Relaxed structures: ScZr on amorphous HfO2

The learned potential PET-MAD made the oxide and the electrode by melting and quenching. DFT then relaxed the atoms toward forces of 0.1 eV/Å.

A periodic stack of oxide and electrode (Hf42O84Sc25Zr25), relaxed in r2SCAN:
176
Lattice="10.5 0 0 0 10.5 0 0 0 25.167" pbc="T T T"
O 6.823 0.807 0.17
Hf 2.939 1.935 0.181
O 6.199 5.01 0.195
O 4.202 3.592 0.364
O 8.245 3.519 0.717
Hf 6.277 2.91 0.881
O 9.747 5.596 0.958
O 4.082 8.652 1.097
Hf 5.292 10.298 1.103
O 3.677 6.178 1.247
O 9.411 8.445 1.162
O 1.53 8.583 1.19
Hf 5.662 6.836 1.255
O 6.733 8.834 1.281
O 2.308 0.534 1.648
O 1.952 3.113 1.583
Hf 10.338 3.692 1.596
Hf 0.06 10.167 1.566
O 4.771 1.694 1.798
Hf 0.398 6.98 1.89
O 7.513 6.182 2.084
O 10.303 1.672 2.267
Hf 3.457 4.464 2.267
O 5.508 4.343 2.424
O 8.71 10.227 2.717
O 0.904 5.21 2.807
O 7.033 2.221 2.863
Hf 7.867 8.176 2.892
Hf 2.954 9.306 2.994
O 5.075 10.111 3.121
O 5.719 7.407 3.244
Hf 1.695 1.757 3.383
O 9.064 3.78 3.45
Hf 7.16 4.587 3.544
O 9.695 7.545 3.519
O 0.934 10.073 3.462
O 1.783 7.716 3.642
Hf 8.755 1.405 3.811
Hf 5.205 1.512 3.911
O 3.521 2.891 3.853
O 3.534 5.477 3.957
O 3.151 0.462 4.35
Hf 0.303 4.275 4.595
O 7.435 8.703 4.759
O 0.229 2.17 4.916
O 5.994 3.526 4.949
O 7.394 5.998 4.91
O 3.762 8.426 4.995
Hf 0.16 8.753 4.98
O 7.03 1.014 5.102
Hf 2.616 6.679 5.257
Hf 5.75 7.671 5.294
O 9.464 10.49 5.259
Hf 4.061 3.988 5.632
O 2.054 4.506 5.656
O 0.531 6.615 5.688
O 4.62 6.016 6.005
O 4.498 1.758 6.194
O 1.463 9.717 6.162
O 9.58 4.513 6.317
Hf 3.523 10.188 6.35
Hf 8.746 6.402 6.41
Hf 7.802 9.943 6.428
O 5.57 9.454 6.538
O 9.35 8.373 6.642
Sc 0.242 1.037 6.689
Sc 6.553 2.355 6.721
O 6.893 7.186 7.183
Zr 1.139 5.044 7.524
Sc 5.282 5.908 7.934
Sc 9.015 3.773 8.232
Sc 3.967 2.089 8.381
Sc 10.12 8.85 8.598
Sc 5.567 9.468 8.712
Sc 8.277 0.847 9.244
Sc 2.575 7.508 9.231
Sc 7.685 6.888 9.272
Zr 1.013 2.557 9.441
Zr 2.524 10.356 9.58
Zr 6.332 3.712 9.681
Zr 3.215 4.633 9.842
Sc 0.064 5.718 10.117
Zr 5.144 7.192 10.955
Sc 5.748 0.989 11.452
Zr 7.558 8.943 11.531
Sc 8.496 3.101 11.621
Sc 0.213 0.67 11.658
Zr 3.006 2.022 11.73
Zr 0.182 8.188 11.664
Zr 8.3 6.114 12.231
Zr 0.869 3.956 12.388
Zr 2.865 6.259 12.372
Zr 3.246 9.343 12.354
Sc 5.441 4.217 12.467
Zr 8.336 0.479 13.368
Zr 5.425 6.573 14.079
Sc 0.509 6.314 14.184
Zr 0.591 9.577 14.394
Zr 5.642 9.597 14.361
Zr 6.148 2.162 14.68
Zr 10.475 2.157 14.687
Sc 3.036 4.251 14.719
Sc 8.328 4.502 14.723
Zr 8.313 7.672 14.659
Sc 3.074 1.036 14.836
Zr 3.034 7.96 15.443
Zr 8.232 10.05 16.041
Zr 5.645 4.463 16.559
Sc 0.556 4.36 16.738
Sc 0.036 7.761 16.916
Zr 5.865 7.767 16.908
Sc 5.49 0.549 17.219
Sc 0.793 0.664 17.166
Zr 8.206 2.413 17.251
Sc 3.184 2.731 17.855
Sc 3.37 5.969 17.921
O 7.164 4.035 18.152
Hf 8.081 5.859 18.521
O 1.434 1.789 18.654
O 1.358 4.407 18.691
O 9.888 6.978 18.68
O 7.12 7.657 18.652
O 5.285 9.687 18.858
O 9.158 2.038 19.225
Hf 5.728 3.804 19.648
O 2.758 6.62 19.811
O 3.911 2.697 19.853
Hf 0.331 2.918 19.927
Hf 0.755 6.059 19.854
Hf 4.368 0.617 20.037
O 9.541 4.81 20.044
Hf 6.662 8.852 20.138
O 7.027 5.414 20.237
O 8.468 9.867 20.333
Hf 7.989 1.344 20.735
O 2.961 9.737 20.736
O 6.096 0.264 21.186
O 6.93 3.014 21.22
O 0.722 7.639 21.212
O 1.536 1.917 21.285
O 1.306 4.543 21.41
O 5.101 7.924 21.392
Hf 3.042 7.742 21.465
O 7.804 7.725 21.524
Hf 3.015 3.309 21.616
Hf 8.213 4.538 21.631
O 4.651 4.459 21.72
Hf 9.63 8.779 21.685
O 9.473 2.726 21.75
O 3.949 1.404 22.143
O 0.138 0.004 22.198
Hf 2.188 0.215 22.405
O 8.048 0.936 22.9
O 2.589 6.391 22.949
O 6.874 5.374 23.009
Hf 6.392 7.433 22.97
O 9.485 5.303 23.189
Hf 5.934 0.916 23.255
O 2.661 8.929 23.281
Hf 10.017 1.586 23.486
Hf 1.023 4.999 23.539
O 9.283 8.607 23.542
O 2.761 3.701 23.602
O 6.358 9.365 23.676
Hf 4.881 4.616 23.772
O 5.959 2.847 23.895
O 1.555 1.173 24.079
O 4.791 6.815 24.188
O 4.298 0.593 24.601
O 0.164 3.331 24.561
O 7.417 7.26 24.767
Hf 2.863 7.54 24.828
Hf 8.187 5.388 24.916
Hf 8.104 9.412 24.887
O 9.611 0.384 25.079
O 1.353 6.25 25.126

A periodic stack of oxide and electrode (Hf42O84Sc25Zr25), relaxed in r2SCAN:
176
Lattice="10.5 0 0 0 10.5 0 0 0 25.0169" pbc="T T T"
O 3.198 1.097 0.114
O 9.805 0.333 0.23
O 5.504 3.674 0.213
O 7.401 8.876 0.21
O 4.543 9.208 0.252
Hf 1.445 0.229 0.61
O 9.664 2.962 0.569
Hf 7.694 3.959 0.575
O 9.739 7.82 0.591
Hf 4.608 5.66 0.716
O 6.142 0.931 0.903
O 3.086 7.113 0.923
Hf 3.708 2.755 1.092
Hf 7.867 7.108 1.084
Hf 1.05 7.451 1.427
O 0.916 5.426 1.63
O 1.735 2.949 1.654
Hf 9.475 1.437 2.02
O 5.496 7 2.129
O 2.257 9.258 2.132
O 7.749 2.687 2.219
Hf 4.176 8.579 2.182
O 3.905 4.575 2.28
O 7.491 5.237 2.403
O 0.681 0.496 2.468
O 8.149 0.151 2.776
O 4.436 2.079 2.815
Hf 6.314 1.196 2.867
O 7.939 7.855 3.002
O 5.208 9.987 3.134
Hf 1.104 4.15 3.309
O 0.456 7.827 3.297
O 10.072 2.796 3.444
O 9.917 5.226 3.929
Hf 8.345 3.865 3.96
Hf 6.579 6.571 3.996
Hf 4.422 3.766 4.08
O 3.751 8.121 4.141
Hf 1.21 9.607 4.056
O 6.312 2.959 4.234
O 2.498 3.115 4.406
Hf 8.191 9.373 4.416
O 4.81 5.699 4.63
O 1.873 5.637 4.677
O 9.984 10.263 4.829
O 2.786 0.105 4.859
O 6.756 0.337 4.991
O 6.404 8.247 5.093
O 7.56 5.311 5.191
Hf 4.859 9.624 5.203
Hf 0.057 6.641 5.261
Hf 3.289 6.748 5.605
O 9.012 7.861 5.615
O 8.347 2.716 5.742
O 1.508 8.138 5.684
Hf 2.841 1.786 6.004
O 4.484 3.198 6.075
Hf 6.311 2.084 6.304
O 4.643 0.759 6.448
O 0.919 2.228 6.594
O 3.998 8.478 6.739
Hf 9.498 1.491 7.044
Zr 8.233 4.547 7.187
Zr 0.906 4.253 7.468
Sc 8.549 8.019 7.615
Sc 1.996 8.719 7.66
O 8.766 10.134 7.665
Zr 4.777 4.532 7.809
Zr 5.252 7.677 8.313
Zr 4.405 0.492 8.539
Zr 1.556 1.432 8.738
Zr 7.158 10.373 9.187
Zr 6.597 2.825 9.29
Zr 10.2 9.917 9.35
Sc 0.128 6.556 9.54
Zr 9.671 3.311 9.662
Zr 2.683 3.679 9.944
Sc 7.622 5.837 9.851
Zr 3.01 6.67 10.13
Zr 5.148 5.256 10.795
Sc 2.298 9.474 10.885
Zr 8.56 8.358 11.12
Sc 5.348 8.717 11.119
Zr 8.746 1.09 11.46
Sc 4.574 1.586 11.538
Sc 1.173 1.777 11.849
Sc 7.293 3.931 12.587
Zr 10.471 4.598 12.588
Zr 3.157 4.277 12.718
Zr 10.444 9.708 13.296
Zr 7.247 9.848 13.344
Sc 1.818 7.069 13.538
Sc 5.309 6.94 13.633
Sc 3.775 9.819 13.652
Sc 8.569 6.916 13.835
Zr 9.205 1.722 14.341
Zr 5.737 1.625 14.46
Sc 2.44 1.867 14.47
Zr 5.093 4.44 15.076
Sc 8.646 4.302 15.335
Zr 1.677 4.487 15.297
Zr 5.678 9.32 15.85
Sc 1.799 9.412 15.977
Sc 8.892 9.415 16.126
Zr -0.001 6.735 16.443
Sc 3.424 6.792 16.619
Sc 7.214 6.749 16.791
Sc 3.948 0.958 17.017
Sc 0.453 1.59 17.002
Sc 7.293 1.524 17.142
O 1.705 7.817 17.635
O 1.813 0.209 17.805
Sc 4.125 3.979 17.847
O 9.288 8.128 17.803
Sc 9.9 4.281 18.033
O 3.478 5.866 18.626
Hf 0.454 9.205 18.599
O 3.558 2.228 18.728
O 0.663 2.507 18.924
Sc 6.448 9.333 18.893
O 7.433 1.072 19.111
Hf 1.503 6.159 19.207
O 5.645 4.06 19.445
Hf 5.383 6.35 19.363
O 8.854 3.552 19.584
Hf 2.079 1.185 19.706
Hf 5.426 1.789 19.726
Hf 8.744 7.054 19.65
O 4.912 8.249 19.802
O 0.35 7.666 20.079
O 8.173 8.962 20.159
O 2.349 9.624 20.152
O 10.449 10.399 20.182
Hf 7.372 4.347 20.596
O 6.047 10.446 20.748
Hf 0.068 3.538 20.822
O 6.969 6.484 20.783
Hf 8.226 0.351 20.88
O 3.814 1.122 20.965
O 1.671 4.997 20.957
O 9.254 5.421 21.207
Hf 4.264 9.543 21.154
O 6.63 2.483 21.308
O 4.579 5.942 21.376
O 1.555 2.15 21.457
O 9.268 1.992 21.599
Hf 1 9.107 21.685
O 2.546 7.603 22.158
Hf 2.986 5.379 22.445
O 3.918 3.448 22.575
O 6.816 4.716 22.64
O 10.321 7.851 22.732
Hf 6.16 6.655 22.756
O 5.187 8.649 22.831
O 2.75 10.031 22.77
O 10.367 10.371 22.834
Hf 2.931 1.624 22.908
O 7.814 10.425 23.04
Hf 5.881 2.948 23.125
O 10.273 3.834 23.105
Hf 9.686 5.957 23.123
O 5.029 1.128 23.309
O 8.036 7.316 23.262
Hf 9.624 1.818 23.568
O 1.178 5.818 23.815
O 4.272 6.401 23.823
Hf 9.166 9.073 23.947
Hf 3.268 8.245 23.958
O 1.165 1.921 24.139
O 7.679 2.559 24.076
Hf 6.091 10.224 24.388
O 2.971 4.257 24.794
O 1.471 8.891 24.805
Hf 0.923 4.104 25.007
O 8.988 5.407 25.012
O 6.495 6.013 24.969

A periodic stack of oxide and electrode (Hf42O84Sc25Zr25), relaxed in r2SCAN:
176
Lattice="10.5 0 0 0 10.5 0 0 0 25.0852" pbc="T T T"
Hf 8.421 9.533 0.14
Hf 3.238 4.213 0.292
Hf 5.498 6.97 0.348
O 1.68 0.47 0.658
O 1.935 7.96 0.671
O 6.731 8.652 0.83
O 6.886 0.773 0.887
O 9.801 8.203 0.948
O 4.237 0.393 1.069
O 4.742 3.063 1.114
O 1.755 5.444 1.132
O 6.937 5.822 1.335
O 9.488 5.184 1.447
O 4.261 8.262 1.544
O 10.165 2.449 1.55
O 4.295 5.571 1.812
O 2.207 2.946 1.866
O 8.856 10.17 2.102
Hf 8.327 1.696 2.204
Hf 2.784 6.931 2.215
Hf 5.723 9.969 2.229
O 7.419 3.518 2.289
Hf 0.578 4.208 2.308
Hf 2.443 0.983 2.544
Hf 5.506 4.106 2.662
Hf 10.108 8.728 2.904
Hf 8.223 5.568 3.057
O 6.595 0.996 3.316
O 1.042 10.209 3.258
O 1.254 7.543 3.39
O 3.904 10.385 3.458
O 1.89 5.053 3.802
O 8.895 7.297 3.781
O 9.641 4.299 3.872
O 6.35 5.485 3.948
O 4.407 3.238 4.028
O 8.997 1.59 4.081
O 6.2 9.084 4.079
O 3.89 7.342 4.268
O 1.897 1.721 4.506
Hf 7.548 0.236 4.929
O 9.6 9.541 4.87
Hf 2.733 3.541 5.021
Hf 4.408 9.318 5.102
Hf 1.975 6.788 5.199
Hf 0.879 0.029 5.371
Hf 9.397 3.127 5.541
Hf 5.314 6.274 5.584
O 2.278 8.976 5.693
O 5.524 0.371 5.947
O 3.369 5.362 5.891
O 0.19 6.868 6.021
O 7.648 1.921 6.114
O 0.772 3.92 6.115
Hf 8.851 7.895 6.113
O 7.15 6.889 6.154
O 10.287 1.434 6.414
O 5.778 4.332 6.422
O 7.801 9.645 6.717
Hf 5.719 2.293 6.795
O 4.736 8.223 6.849
O 3.423 2.755 6.858
Sc 1.174 2.484 7.556
Sc 0.05 5.497 7.613
Zr 7.315 5.331 7.654
Sc 3.985 4.627 7.775
Sc 8.7 0.906 7.875
Sc 2.644 8.758 7.891
Zr 5.968 9.812 8.021
Zr 3.571 1.773 9.126
Zr 4.991 7.159 9.06
Sc 9.838 8.153 9.371
Sc 1.05 0.179 9.618
Zr 6.413 1.726 9.712
Zr 8.943 3.707 9.654
Zr 2.523 5.694 10.022
Zr 1.128 3.004 10.489
Sc 5.569 4.493 10.545
Sc 7.652 6.52 10.604
Sc 4.332 9.905 10.81
Zr 7.226 9.481 11.121
Sc 1.917 8.216 11.153
Sc 9.175 1.123 11.333
Zr 0.132 5.72 11.704
Sc 3.495 2.961 12.155
Sc 4.595 6.887 12.292
Zr 9.88 8.693 12.526
Zr 8.089 4.182 12.572
Zr 1.844 0.347 12.676
Sc 6.178 1.642 12.741
Zr 0.241 2.808 13.574
Sc 7.31 7.373 13.577
Zr 2.539 5.199 13.941
Sc 4.642 9.709 14.081
Zr 8.246 10.465 14.104
Zr 5.502 4.445 14.315
Zr 1.847 7.983 14.383
Zr 10.026 5.686 14.729
Sc 2.933 2.246 15.11
Zr 7.877 2.807 15.184
Zr 0.496 0.373 15.537
Zr 4.599 6.932 15.814
Zr 9.662 8.319 15.966
Zr 7.463 6.12 16.249
Sc 5.346 1.281 16.7
Sc 3.097 9.669 16.721
Zr 0.164 3.139 16.755
Sc 6.366 8.921 17.042
Sc 8.47 0.773 17.397
Sc 4.665 4.08 17.428
Sc 1.713 6.9 17.37
Sc 7.831 3.764 17.972
O 10.271 7.863 18.025
O 4.146 0.236 18.358
O 7.837 6.066 18.362
O 2.416 8.724 18.528
O 0.943 2.895 18.634
Hf 2.753 1.954 18.746
Hf 0.551 9.602 18.753
O 3.237 4.017 18.888
Hf 5.89 6.337 19.103
O 6.218 8.421 19.122
O 9.27 0.064 19.202
O 6.1 4.176 19.223
O 9.363 4.259 19.271
O 1.207 6.084 19.3
Hf 9.683 6.371 19.349
O 7.832 2.287 19.53
Hf 4.241 8.996 19.471
Hf 5.786 1.918 19.743
Hf 9.97 2.063 19.766
O 1.284 0.783 19.99
O 4.111 6.899 20.008
Hf 2.792 5.31 20.263
O 8.608 7.824 20.447
Hf 7.72 9.666 20.375
O 5.768 0.009 20.642
O 3.738 1.938 20.645
O 0.602 8.847 20.689
Hf 7.866 4.171 20.817
O 6.638 5.798 21.252
O 3.498 9.406 21.342
O 1.524 3.99 21.393
O 9.439 5.676 21.356
O 8.48 0.529 21.639
O 9.432 2.978 21.607
O 6.485 2.886 21.699
O 4.033 4.511 21.701
Hf 1.637 10.035 21.755
O 6.8 8.588 22.103
Hf 2.861 2.732 22.282
Hf 8.105 7.018 22.387
Hf 5.244 9.773 22.542
O 1.301 1.348 22.792
Hf 0.073 4.616 22.782
Hf 5.669 4.588 22.902
Hf 8.12 1.968 22.974
O 1.283 6.174 23.175
O 6.498 0.626 23.435
O 3.881 0.474 23.618
O 9.141 8.477 23.584
O 1.556 9.115 23.568
O 4.25 3.066 23.734
O 9.41 6.016 23.947
O 6.795 6.222 23.905
O 4.639 8.447 24.038
O 1.685 3.489 24.145
O 9.547 3.336 24.162
Hf 0.44 7.543 24.325
O 6.787 3.254 24.361
O 4.404 5.553 24.362
O 9.249 0.795 24.452
Hf 0.505 1.814 24.743
Hf 5.313 1.616 24.803
Hf 8.129 4.8 24.939
Hf 3.116 9.467 24.986
